Relaxed surfaces of Bi3SbS6 (P21/m)

Miller indices refer to the conventional cell with roughly a = 11.2 Å, b = 4.0 Å, c = 11.1 Å, beta = 90.3°. A slab's termination, or an adsorbate's site, needn't be the most stable one. Unless it was free, the lattice is the bulk crystal's, which may come from another functional.

A (100) slab (6 Bi, 12 S and 2 Sb atoms), relaxed in r2SCAN+rVV10 with the first 6 atoms held:
20
Lattice="3.9615 0 0 0 11.1082 0 0 0 24.8991" pbc="T T F"
S 2.971 5.104 11.084
Bi 2.971 0.516 11.469
S 0.99 2.31 12.103
S 2.971 7.918 12.994
Sb 0.99 6.271 13.597
S 0.99 10.665 13.986
S 2.971 9.151 7.132
Bi 0.99 10.791 7.918
S 0.99 6.218 8.069
S 2.971 1.614 9.102
Bi 2.971 7.455 9.278
Bi 0.99 3.794 9.888
S 0.99 9.798 10.257
S 2.971 4.432 14.784
Bi 2.971 9.391 15.234
Bi 0.99 2.028 15.571
S 0.99 7.229 15.886
S 2.971 0.841 16.844
Sb 2.971 5.27 17.061
S 0.99 3.716 17.751

A (10-1) slab (12 Bi, 24 S and 4 Sb atoms), relaxed in r2SCAN+rVV10:
40
Lattice="3.9615 0 0 0 15.9821 0 0 0 31.1335" pbc="T T F"
S 2.971 12.214 8.282
S 0.99 8.155 8.474
S 0.99 4.562 8.865
Bi 2.971 2.918 9.243
Bi 0.99 10.909 9.442
Sb 2.971 7.316 9.941
S 0.99 0.58 10.187
Bi 2.971 14.461 10.557
S 2.971 9.43 11.252
S 0.99 12.822 11.498
S 2.971 3.248 11.809
S 0.99 6.621 12.281
Bi 0.99 1.473 12.65
S 2.971 15.374 13.034
Sb 0.99 8.873 13.255
S 2.971 11.561 14.14
Bi 0.99 13.341 14.245
Bi 2.971 5.527 14.273
S 2.971 8.17 14.908
S 2.971 2.652 15.028
S 0.99 5.496 16.105
S 0.99 15.96 16.226
Bi 0.99 2.621 16.86
Bi 2.971 10.789 16.889
S 0.99 12.569 16.994
Sb 2.971 15.257 17.878
S 0.99 8.756 18.099
Bi 2.971 6.675 18.484
S 2.971 1.527 18.852
S 0.99 4.9 19.325
S 2.971 11.309 19.636
S 0.99 14.7 19.881
Bi 0.99 9.669 20.577
S 2.971 7.568 20.946
Sb 0.99 0.832 21.193
Bi 2.971 13.221 21.691
Bi 0.99 5.23 21.891
S 2.971 3.586 22.268
S 2.971 15.975 22.659
S 0.99 11.916 22.852

A (20-1) slab (18 Bi, 36 S and 6 Sb atoms), relaxed in r2SCAN+rVV10:
60
Lattice="3.9615 0 0 0 25.0845 0 0 0 29.268" pbc="T T F"
S 0.99 15.659 7.249
Bi 2.971 3.405 8.231
S 0.99 5.097 8.319
S 0.99 22.081 8.348
Bi 2.971 23.911 8.258
S 0.99 1.009 8.468
S 2.971 11.273 8.578
Bi 2.971 14.105 8.825
Sb 0.99 17.46 8.779
S 0.99 8.362 9.032
S 2.971 16.589 10.197
Sb 2.971 7.184 10.291
Bi 0.99 10.737 10.285
S 2.971 19.983 10.482
S 0.99 13.738 10.588
S 2.971 3.054 10.799
S 2.971 24.078 10.81
Bi 0.99 21.628 11.043
Bi 0.99 1.119 11.059
S 2.971 9.028 11.951
S 0.99 6.059 12.268
Bi 2.971 18.509 13.133
Bi 2.971 13.996 13.217
S 0.99 16.178 13.448
S 0.99 12.12 13.477
S 0.99 20.216 13.608
S 2.971 1.413 13.684
Sb 0.99 7.978 13.822
Bi 2.971 4.45 13.876
S 0.99 23.54 14.092
S 2.971 6.808 15.176
Bi 0.99 0.814 15.392
Sb 2.971 22.371 15.446
S 0.99 3.851 15.584
S 2.971 10.132 15.66
S 2.971 14.17 15.82
S 2.971 18.228 15.791
Bi 0.99 11.839 16.135
Bi 0.99 16.352 16.051
S 2.971 24.289 17
S 0.99 21.32 17.317
Bi 2.971 4.145 18.208
Bi 2.971 8.721 18.225
S 0.99 2.209 18.469
S 0.99 6.27 18.458
S 2.971 16.61 18.68
S 0.99 10.366 18.786
Bi 2.971 19.611 18.983
Sb 0.99 23.164 18.977
S 0.99 13.759 19.071
S 2.971 21.986 20.236
Bi 0.99 16.243 20.443
Sb 2.971 12.888 20.489
S 0.99 19.075 20.69
S 2.971 4.255 20.8
S 2.971 0.166 20.949
S 2.971 8.267 20.92
Bi 0.99 1.859 21.037
Bi 0.99 6.437 21.01
S 2.971 14.689 22.019

A (301) slab (18 Bi, 36 S and 6 Sb atoms), relaxed in r2SCAN+rVV10 with the first 28 atoms held:
60
Lattice="3.9615 0 0 0 35.0437 0 0 0 27.6424" pbc="T T F"
Bi 0.99 10.417 11.596
Sb 2.971 23.517 11.719
S 0.99 21.763 11.756
Bi 2.971 6.753 12.05
Bi 0.99 17.763 12.001
Sb 0.99 1 12.332
S 2.971 2.753 12.294
Bi 2.971 14.1 12.455
Bi 0.99 31.59 12.689
S 2.971 33.908 12.84
S 0.99 8.246 13.229
S 2.971 11.219 13.168
S 2.971 29.996 13.522
S 2.971 19.051 13.747
S 0.99 15.977 13.895
S 0.99 5.032 14.121
S 2.971 26.782 14.413
S 0.99 23.809 14.474
S 0.99 1.12 14.802
Bi 2.971 3.438 14.954
Bi 0.99 20.928 15.187
S 0.99 32.275 15.348
Sb 2.971 34.028 15.31
Bi 2.971 17.265 15.641
Bi 0.99 28.275 15.593
Sb 0.99 11.511 15.924
S 2.971 13.265 15.886
Bi 2.971 24.611 16.047
S 2.971 5.238 7.344
Bi 0.99 6.74 8.428
S 2.971 27.295 8.666
Sb 0.99 25.57 8.803
S 0.99 1.581 9.107
Bi 0.99 21.043 9.246
S 2.971 23.43 9.266
Bi 2.971 3.292 9.378
S 2.971 19.397 9.643
S 2.971 8.36 10.03
S 0.99 5.274 10.518
S 0.99 29.726 10.471
S 0.99 13.224 10.894
S 2.971 16.252 10.877
S 0.99 25.655 11.239
Bi 2.971 28.124 11.252
Bi 0.99 6.904 16.39
S 2.971 9.373 16.403
S 2.971 21.804 16.748
S 0.99 18.776 16.765
S 2.971 29.754 17.124
S 2.971 5.302 17.172
S 0.99 26.668 17.612
S 0.99 15.631 18
Bi 0.99 31.736 18.264
S 0.99 11.598 18.376
Bi 2.971 13.985 18.397
S 2.971 33.447 18.536
Sb 2.971 9.458 18.84
S 0.99 7.733 18.976
Bi 2.971 28.288 19.214
S 0.99 29.79 20.298
